Relaxed surfaces of TiN5La2Th2 (Immm)

Miller indices refer to the conventional cell with roughly a = 4.0 Å, b = 3.5 Å, c = 23.5 Å. A slab's termination, or an adsorbate's site, needn't be the most stable one. Unless it was free, the lattice is the bulk crystal's, which may come from another functional.

A (001) slab (2 La, 5 N, 2 Th and 1 Ti atoms), relaxed in r2SCAN:
10
Lattice="3.6109 0 0 0 3.8874 0 0 0 24.7769" pbc="T T F"
La 0 0 7.86
N 1.805 1.944 8.12
N 0 0 10.246
Th 1.805 1.944 10.451
Ti 0 0 12.388
N 0 1.944 12.388
Th 1.805 1.944 14.326
N 0 0 14.531
N 1.805 1.944 16.657
La 0 0 16.917

A (110) slab (16 La, 40 N, 16 Th and 8 Ti atoms), relaxed in r2SCAN:
80
Lattice="10.6115 0 0 -2.6529 11.7639 0 0 0 26.2227" pbc="T T F"
N 1.025 -0.001 8.222
Ti 0.129 11.762 9.006
Ti 8.139 0 9.166
Th 0.338 1.942 9.223
N 7.966 2.017 9.226
La 2.925 4.564 9.228
La 8.254 4.553 9.192
La 0.275 7.196 9.222
La 5.599 7.218 9.196
N 5.32 9.739 9.227
Th 8.296 9.82 9.221
Th 5.55 2.006 9.267
N 0.328 4.387 9.317
N 5.614 4.35 9.304
N 2.966 7.423 9.31
N 8.281 7.363 9.309
Th 2.899 9.761 9.269
N 2.751 2.089 9.351
N 0.095 9.682 9.351
N 4.269 0.001 10.394
N 6.802 11.763 10.516
N 8.336 4.405 11.6
N 0.377 7.366 11.649
N 5.685 7.354 11.601
N 5.715 2.1 11.711
N 3.031 4.403 11.651
N 3.062 9.666 11.713
Ti 5.671 0.001 11.771
Th 3.027 1.907 11.778
Th 8.337 1.941 11.779
N 0.379 2.087 11.754
La 0.376 4.581 11.785
La 5.696 4.596 11.787
La 3.037 7.175 11.794
La 8.34 7.177 11.776
N 8.338 9.675 11.752
Th 5.685 9.824 11.78
Th 0.373 9.855 11.778
Ti 0.322 -0.001 11.856
N 1.81 -0.001 13.125
N 7.126 0.001 13.098
Ti 8.614 0.001 14.367
Th 0.598 1.94 14.442
Th 5.909 1.909 14.445
La 3.246 4.589 14.428
La 8.554 4.587 14.446
La 0.587 7.168 14.435
La 5.907 7.183 14.438
Th -2.054 9.823 14.444
Th 3.256 9.857 14.445
Ti 3.265 -0.001 14.452
N 3.221 2.098 14.51
N 8.556 2.089 14.471
N 0.568 9.664 14.512
N 5.904 9.677 14.469
N 0.598 4.41 14.622
N 5.906 4.398 14.573
N 3.252 7.361 14.571
N 8.558 7.359 14.623
N 10.092 0.001 15.707
N 2.013 11.762 15.828
N 6.188 2.082 16.872
N 3.316 4.34 16.913
N 8.613 4.401 16.914
N 0.668 7.413 16.919
N 5.954 7.376 16.906
N 3.532 9.675 16.872
Th 8.598 1.944 17.001
N 0.963 2.025 16.996
Th 3.384 2.003 16.954
La 0.683 4.546 17.026
La 6.008 4.568 17.001
La 3.358 7.2 16.995
La 8.64 7.211 17.03
N -1.684 9.747 16.997
Th 0.733 9.758 16.955
Th 5.945 9.822 17
Ti 0.797 0 17.057
Ti 6.154 0.002 17.217
N 7.91 0.001 18.001

A (013) slab (8 La, 20 N, 8 Th and 4 Ti atoms), relaxed in r2SCAN:
40
Lattice="3.8874 0 0 -1.9437 12.9509 0 0 0 29.3012" pbc="T T F"
La 1.944 9.252 7.883
Th 1.944 2.705 9.23
N 0 8.675 9.151
N 1.944 11.092 9.184
Ti 0 0.069 9.62
N 1.944 0.199 9.966
N 1.944 4.611 10.328
N 0 2.107 10.538
Th 0 10.656 10.567
La 1.944 7.277 10.859
La 0 4.253 11.779
N 1.944 9.543 12.118
Th 1.944 1.015 12.32
N 0 6.809 12.464
N 0 11.482 13.06
Ti 1.944 11.433 13.157
N 1.944 3.159 13.444
Th 0 8.913 13.696
N 0 0.41 13.984
La 1.944 5.795 14.282
La 0 2.625 15.019
N 1.944 8.01 15.317
Th 0 12.458 15.605
N 0 5.261 15.857
Ti 1.944 9.939 16.145
N 0 9.889 16.241
N 1.944 1.611 16.837
Th 0 7.406 16.981
N 1.944 11.828 17.183
La 1.944 4.168 17.522
La 0 1.143 18.442
Th 0 10.715 18.734
N 1.944 6.313 18.764
N 0 3.81 18.973
N 0 8.221 19.335
Ti 1.944 8.351 19.681
Th 0 5.715 20.071
N 1.944 10.28 20.117
N 0 12.696 20.15
La 1.944 12.12 21.418

A (110) slab (8 La, 20 N, 8 Th and 4 Ti atoms), relaxed in r2SCAN with the first 20 atoms held:
40
Lattice="5.3057 0 0 -2.6529 11.7639 0 0 0 24.8998" pbc="T T F"
Ti 2.848 0 10.466
Th 0.195 1.957 10.466
N 2.848 2.099 10.466
N 0.195 4.373 10.466
La 2.848 4.568 10.466
La 0.195 7.195 10.466
N 2.848 7.391 10.466
N 0.195 9.665 10.466
Th 2.848 9.807 10.466
N 4.272 0 11.789
Ti 0.391 0 13.111
Th 3.044 1.957 13.111
N 0.391 2.099 13.111
N 3.044 4.373 13.111
La 0.391 4.568 13.111
La 3.044 7.195 13.111
N 0.391 7.391 13.111
N 3.044 9.665 13.111
Th 0.391 9.807 13.111
N 1.815 0 14.434
Ti 0.057 0 7.783
N -0.174 2.037 7.902
Th 2.754 2.023 7.947
N 2.803 4.356 7.947
La 0.095 4.554 7.919
La 2.747 7.21 7.919
N 0.15 7.408 7.947
Th 0.101 9.741 7.947
N 2.478 9.726 7.902
N 1.358 0 9.142
N 3.317 2.09 15.551
N 0.512 4.412 15.589
N 3.165 7.351 15.589
N 0.664 9.674 15.551
Th 0.513 1.933 15.671
La 3.138 4.56 15.674
La 0.485 7.204 15.674
Th -2.139 9.831 15.671
Ti 3.383 0 15.793
N 5.056 0 16.676

A (011) slab (6 La, 15 N, 6 Th and 3 Ti atoms), relaxed in r2SCAN:
30
Lattice="3.8874 0 0 -1.9437 11.9016 0 0 0 25.7537" pbc="T T F"
Th 1.944 2.312 8.073
La 1.944 7.511 8.549
N 1.944 4.468 8.582
Ti 1.944 11.77 9.218
N 1.944 9.782 9.294
N 1.944 0.124 9.462
N 0 2.149 9.478
N 0 7.327 9.941
La 0 4.611 9.987
Th 0 9.775 10.699
Th 1.944 1.632 11.471
N 1.944 4.069 12.01
La 1.944 6.828 12.194
N 1.944 9.271 12.588
N 0 11.354 12.877
Ti 1.944 11.354 12.877
N 0 1.535 13.166
La 0 3.978 13.56
N 0 6.737 13.744
Th 0 9.174 14.283
Th 1.944 1.032 15.054
N 1.944 3.479 15.812
La 1.944 6.195 15.766
N 1.944 8.657 16.275
N 0 10.682 16.292
N 0 1.024 16.459
Ti 1.944 10.938 16.536
La 0 3.295 17.205
N 0 6.338 17.172
Th 0 8.494 17.68

A (211) slab (12 La, 30 N, 12 Th and 6 Ti atoms), relaxed in r2SCAN:
60
Lattice="8.2017 0 0 -2.5111 11.795 0 0 0 25.5981" pbc="T T F"
Th 5.773 2.223 8.047
La 6.029 7.274 8.292
N 6.029 4.368 8.354
N -0.242 1.942 8.608
N 5.994 9.719 8.558
Ti 5.572 11.673 8.642
N 3.765 0.144 8.651
La 0.167 4.529 9.003
N -0.03 7.334 9.196
Th 0.064 9.902 9.344
Th 2.539 1.818 9.722
N 2.496 4.226 9.964
La 2.461 7.147 9.985
Ti 2.615 11.575 10.014
N 5.092 2.031 10.296
N 2.391 9.593 10.257
N -1.682 11.762 10.271
N 5.051 7.219 10.47
La 4.992 4.517 10.587
Th 5.034 9.641 10.936
Th 7.511 1.765 11.262
N -0.606 4.237 11.311
La -0.675 6.986 11.651
N -0.675 9.49 11.722
N 3.445 11.614 11.88
Ti -0.743 11.544 12.038
N 1.879 1.837 12.138
La 1.828 4.301 12.325
N 1.863 7.144 12.323
Th 1.832 9.607 12.658
Th 4.364 1.568 12.94
N 4.333 4.03 13.275
La 4.369 6.873 13.273
N 4.317 9.337 13.46
Ti 4.428 11.425 13.56
N 0.24 11.355 13.718
N 6.871 1.684 13.876
La 6.872 4.188 13.947
N -1.4 6.937 14.287
Th -1.314 9.41 14.336
Th 1.162 1.534 14.662
La 1.204 6.657 15.011
N 1.145 3.955 15.128
N 3.806 1.581 15.341
N 1.104 9.143 15.302
N 5.367 11.207 15.327
La 3.735 4.027 15.613
N 3.7 6.948 15.634
Ti 1.07 11.394 15.584
Th 3.657 9.356 15.877
Th 6.132 1.272 16.254
N 6.226 3.84 16.402
La 6.03 6.645 16.595
N 2.432 11.03 16.947
N 0.202 1.455 17.04
N -1.763 9.233 16.99
Ti -1.886 11.296 16.956
N 0.167 6.806 17.244
La 0.167 3.9 17.306
Th 0.423 8.951 17.551

A (112) slab (16 La, 40 N, 16 Th and 8 Ti atoms), relaxed in r2SCAN:
80
Lattice="5.3057 0 0 -0.3908 24.1155 0 0 0 25.9648" pbc="T T F"
La 2.767 7.3 8.102
La 2.483 19.3 8.065
N 0.664 23.855 8.171
N 0.022 7.553 8.315
N 0.047 19.496 8.297
Th -0.134 21.742 8.74
N 2.527 9.521 8.765
Th 0.095 9.69 8.838
N 2.426 21.516 8.786
Ti 2.319 23.638 9.033
Ti 2.729 11.589 9.095
Th 0.252 1.321 9.643
N 2.473 13.46 9.689
N 2.774 1.433 9.791
Th 0.071 13.4 9.752
La 2.899 3.815 10.224
La 2.707 15.84 10.219
N 0.309 3.665 10.303
N 0.136 15.645 10.291
N 2.844 6.667 10.373
N 2.652 18.696 10.358
N 3.875 23.29 10.351
La 0.193 6.426 10.507
N 3.962 11.232 10.486
La 0.003 18.456 10.467
N 0.194 8.897 11.163
N 0.011 20.901 11.182
Th 2.643 21.092 11.197
Th 2.826 9.05 11.275
Ti -0.065 22.959 11.714
Ti 0.12 10.909 11.807
Th 3.026 0.731 12.129
N 0.391 0.898 12.164
Th 2.825 12.799 12.212
N 0.191 12.96 12.175
N 3.033 3.176 12.549
N 2.836 15.246 12.553
La 0.375 3.324 12.728
La 0.178 15.401 12.761
N 1.618 10.605 13.005
N 1.425 22.665 12.96
La 3.059 5.831 13.237
La 2.865 17.87 13.204
N 0.401 5.98 13.416
N 0.208 18.024 13.411
N 3.043 8.257 13.8
Th 0.409 8.424 13.836
N 2.853 20.311 13.79
Th 0.219 20.472 13.753
Ti 2.924 22.362 14.158
Ti 3.109 10.312 14.251
Th 0.609 0.105 14.69
N 3.241 0.258 14.802
Th 0.401 12.178 14.768
N 3.033 12.37 14.783
La 3.242 2.729 15.458
La 3.041 14.814 15.498
N 4.388 22.039 15.479
N 0.591 2.488 15.591
N 4.475 9.981 15.614
N 0.392 14.575 15.606
La 0.535 5.34 15.741
N 3.125 5.49 15.662
La 0.337 17.431 15.746
N 2.908 17.626 15.673
N 0.661 7.722 16.174
Th 2.973 19.871 16.213
Th 3.183 7.834 16.322
N 0.57 19.811 16.276
Ti 0.725 9.632 16.932
Ti 0.315 21.682 16.869
Th 2.948 23.58 17.127
Th 3.178 11.529 17.225
N 0.618 11.755 17.179
N 0.516 23.75 17.2
N 3.412 1.602 17.65
N 2.997 13.774 17.667
N 2.379 9.416 17.794
La 0.668 1.855 17.863
La 0.561 13.97 17.9

A (010) slab (12 La, 30 N, 12 Th and 6 Ti atoms), relaxed in r2SCAN:
60
Lattice="3.8874 0 0 0 23.5278 0 0 0 24.6673" pbc="T T F"
La 0 4.31 7.728
La 0 19.218 7.728
Ti 0 0 7.857
Th 0 9.792 7.965
Th 0 13.736 7.965
N 1.944 0 8.173
N 0 2.068 8.223
N 0 7.62 8.169
N 0 15.908 8.169
N 0 21.46 8.223
N 1.944 4.445 9.137
N 1.944 19.083 9.137
N 1.944 9.68 9.449
N 1.944 13.848 9.449
La 1.944 7.127 9.474
La 1.944 16.401 9.474
Th 1.944 1.87 9.599
N 0 11.764 9.585
Th 1.944 21.657 9.599
Ti 1.944 11.764 9.704
N 1.944 0 11.522
La 0 4.591 11.471
Th 0 9.768 11.456
Th 0 13.759 11.456
La 0 18.936 11.471
Ti 0 0 11.619
N 0 2.116 11.574
N 0 7.31 11.629
N 0 16.218 11.629
N 0 21.412 11.574
N 1.944 4.454 13.038
Ti 1.944 11.764 13.049
N 1.944 19.074 13.038
N 1.944 9.648 13.093
N 0 11.764 13.145
N 1.944 13.88 13.093
Th 1.944 1.996 13.211
La 1.944 7.173 13.197
La 1.944 16.355 13.197
Th 1.944 21.532 13.211
Ti 0 0 14.964
N 1.944 0 15.082
Th 0 9.893 15.068
Th 0 13.634 15.068
N 0 2.084 15.218
La 0 4.637 15.194
La 0 18.891 15.194
N 0 21.444 15.218
N 0 7.319 15.53
N 0 16.209 15.53
N 1.944 9.696 16.445
N 1.944 13.832 16.445
N 1.944 4.144 16.498
N 0 11.764 16.494
N 1.944 19.384 16.498
Th 1.944 1.972 16.702
Th 1.944 21.556 16.702
Ti 1.944 11.764 16.81
La 1.944 7.454 16.939
La 1.944 16.074 16.939

A (121) slab (14 La, 35 N, 14 Th and 7 Ti atoms), relaxed in r2SCAN with the first 26 atoms held:
70
Lattice="8.5725 0 0 2.5234 11.7924 0 0 0 26.9388" pbc="T T F"
N 6.568 7.714 11.391
La 6.568 4.898 11.587
N 6.568 2.435 11.758
Ti 6.568 0.341 11.904
N 9.091 10.04 12.05
La 9.091 7.576 12.221
N 9.091 4.761 12.417
Th 0.519 2.35 12.585
N 4.805 0.398 12.721
Th 3.042 10.238 12.856
N 3.042 7.828 13.024
La 3.042 5.012 13.22
N 3.042 2.549 13.392
Ti 3.042 0.455 13.537
N 5.565 10.153 13.683
La 5.565 7.69 13.855
N 5.565 4.874 14.05
Th 5.565 2.464 14.218
N 1.279 0.512 14.354
Th 8.089 10.352 14.49
N 8.089 7.941 14.658
La 8.089 5.126 14.854
N 8.089 2.662 15.025
Ti 8.089 0.568 15.171
N 10.612 10.267 15.317
La 2.04 7.803 15.488
Th 5.286 9.884 8.142
N 7.06 0.061 8.281
La 5.175 4.562 8.316
N 5.24 7.72 8.343
Ti 5.185 0.245 8.565
N 5.269 2.226 8.795
N 7.482 9.814 8.926
La 7.517 7.325 9.047
N 7.334 4.572 9.198
Th 7.553 2.044 9.378
N 3.377 0.167 9.522
Th 9.964 10.035 9.622
N 9.929 7.581 9.88
La 1.376 4.79 10.011
N 4.038 9.948 10.178
Ti 1.616 0.293 10.299
N 1.479 2.345 10.324
N 4.005 4.694 10.395
La 3.94 7.446 10.44
Th 4.001 2.216 10.83
N 8.343 0.224 11.058
Th 6.607 10.158 11.289
N 2.043 5.068 15.728
Th 2.05 2.559 15.769
N 6.312 0.69 16.022
Th 4.621 10.47 16.199
La 4.643 5.276 16.593
N 4.599 8.018 16.685
Ti 4.532 0.584 16.843
N 4.505 2.784 16.839
N 7.127 10.355 16.765
La 7.229 7.92 17.041
N 7.269 5.013 17.227
N 2.658 0.725 17.445
Th 7.201 2.725 17.391
Th 9.636 10.586 17.642
N 9.862 8.184 17.888
La 9.679 5.365 18.038
N 1.04 2.809 18.216
N 3.271 10.545 18.325
Ti 1.053 0.742 18.388
N 3.395 4.985 18.74
La 3.456 8.173 18.766
Th 3.445 2.847 18.926

A (121) slab (14 La, 35 N, 14 Th and 7 Ti atoms), relaxed in r2SCAN with the first 26 atoms held:
70
Lattice="8.5725 0 0 2.5234 11.7924 0 0 0 26.8787" pbc="T T F"
N 3.284 0.171 11.391
Th 10.093 10.011 11.527
N 10.093 7.6 11.694
La 1.521 4.785 11.89
N 1.521 2.321 12.062
Ti 1.521 0.227 12.207
N 4.044 9.926 12.353
La 4.044 7.462 12.525
N 4.044 4.647 12.721
Th 4.044 2.236 12.888
N 8.331 0.284 13.024
Th 6.568 10.124 13.16
N 6.568 7.714 13.328
La 6.568 4.898 13.524
N 6.568 2.435 13.695
Ti 6.568 0.341 13.841
N 9.091 10.04 13.987
La 9.091 7.576 14.158
N 9.091 4.761 14.354
Th 0.519 2.35 14.522
N 4.805 0.398 14.658
Th 3.042 10.238 14.794
N 3.042 7.828 14.961
La 3.042 5.012 15.157
N 3.042 2.549 15.329
Ti 3.042 0.455 15.474
Th 6.058 2.101 7.96
N 6.166 4.224 8.133
Th 8.553 9.488 8.293
La 8.382 4.724 8.641
N 8.727 11.729 8.648
N 4.2 11.767 8.627
N 8.702 7.313 8.728
Ti 10.928 11.786 8.87
N 8.225 2.037 8.98
N 2.148 9.712 9.218
La 2.432 7.176 9.363
N 2.282 4.345 9.561
Th 2.286 1.977 9.657
Th 4.875 9.967 9.933
La 4.92 4.729 10.066
N 5.103 2.157 10.176
N 4.81 7.624 10.175
Ti 5.106 0.108 10.368
N 7.624 9.818 10.462
La 7.427 7.315 10.885
N 7.515 4.65 11.006
Th 7.539 2.184 11.331
N 5.565 10.153 15.626
La 5.607 7.622 15.81
Th 5.633 2.465 16.194
N 1.264 0.519 16.309
N 5.595 4.947 16.283
Th 8.164 10.356 16.462
N 8.114 2.635 16.779
La 8.206 5.102 16.776
N 8.122 7.898 16.972
N 10.651 10.241 17.066
Ti 8.031 0.592 17.152
La 2.181 7.81 17.38
N 6.127 0.593 17.628
N 2.341 4.975 17.555
Th 2.066 2.571 17.651
Th 4.563 10.486 17.906
N 4.805 8.128 18.164
N 4.27 2.625 18.371
La 4.511 5.045 18.461
Ti 4.628 0.693 18.668
N 6.774 10.493 18.659
La 6.978 8.215 19.082

A (213) slab (14 La, 35 N, 14 Th and 7 Ti atoms), relaxed in r2SCAN:
70
Lattice="8.2017 0 0 0.6685 12.0408 0 0 0 27.6211" pbc="T T F"
La 1.127 7.797 7.915
N 0.966 10.011 8.517
Th 5.692 2.255 8.651
N 3.911 0.302 8.902
N 3.199 7.85 8.873
Ti 8.727 11.961 8.897
N 7.915 1.926 9.154
N 5.959 4.337 9.289
Th 3.288 10.146 9.323
La 5.607 7.169 9.452
La 8.293 4.412 9.875
N 8.307 7.227 10.033
Th 2.506 1.662 10.225
N 5.6 9.638 10.155
Ti 5.803 11.646 10.286
N 1.445 11.773 10.519
N 2.449 3.934 10.82
N 5.075 1.763 10.931
Th 8.215 9.585 10.882
La 2.508 6.868 11.128
La 4.989 4.163 11.534
N 2.506 9.322 11.633
Th 7.499 1.352 11.808
N 5.057 6.889 11.765
N 6.616 11.382 12.114
N 7.57 3.834 12.218
Ti 2.442 11.313 12.188
Th 5.029 9.27 12.51
N 1.853 1.328 12.614
La 7.546 6.485 12.815
La 1.811 3.727 13.168
N 7.507 8.903 13.327
Th 4.358 0.986 13.389
N 1.828 6.539 13.645
N 3.432 10.946 13.811
Ti 7.533 10.946 13.811
N 4.368 3.313 13.976
Th 1.839 8.866 14.232
N 6.891 0.949 14.295
La 4.385 6.124 14.453
La 6.852 3.366 14.806
N 4.343 8.523 15.007
Th 1.167 0.581 15.111
N 6.828 6.017 15.404
Ti 4.423 10.579 15.433
N 8.451 10.51 15.507
Th 6.899 8.499 15.813
N 1.14 2.962 15.856
N 3.69 0.53 15.988
La 1.207 5.688 16.087
La 3.688 2.984 16.493
Th 6.183 0.267 16.739
N 1.122 8.088 16.69
N 3.747 5.917 16.802
N 5.419 10.119 17.102
Ti 1.061 10.246 17.335
Th 3.69 8.189 17.396
N 0.596 0.213 17.466
N 6.091 2.624 17.588
La 6.105 5.439 17.746
La 0.589 2.682 18.169
N 8.439 5.514 18.332
Th 3.577 11.746 18.298
N 6.482 7.926 18.467
N 2.997 2.001 18.748
N 2.285 9.549 18.719
Ti 6.339 9.931 18.724
Th 0.504 7.596 18.97
N 5.899 11.881 19.104
La 5.069 2.055 19.706
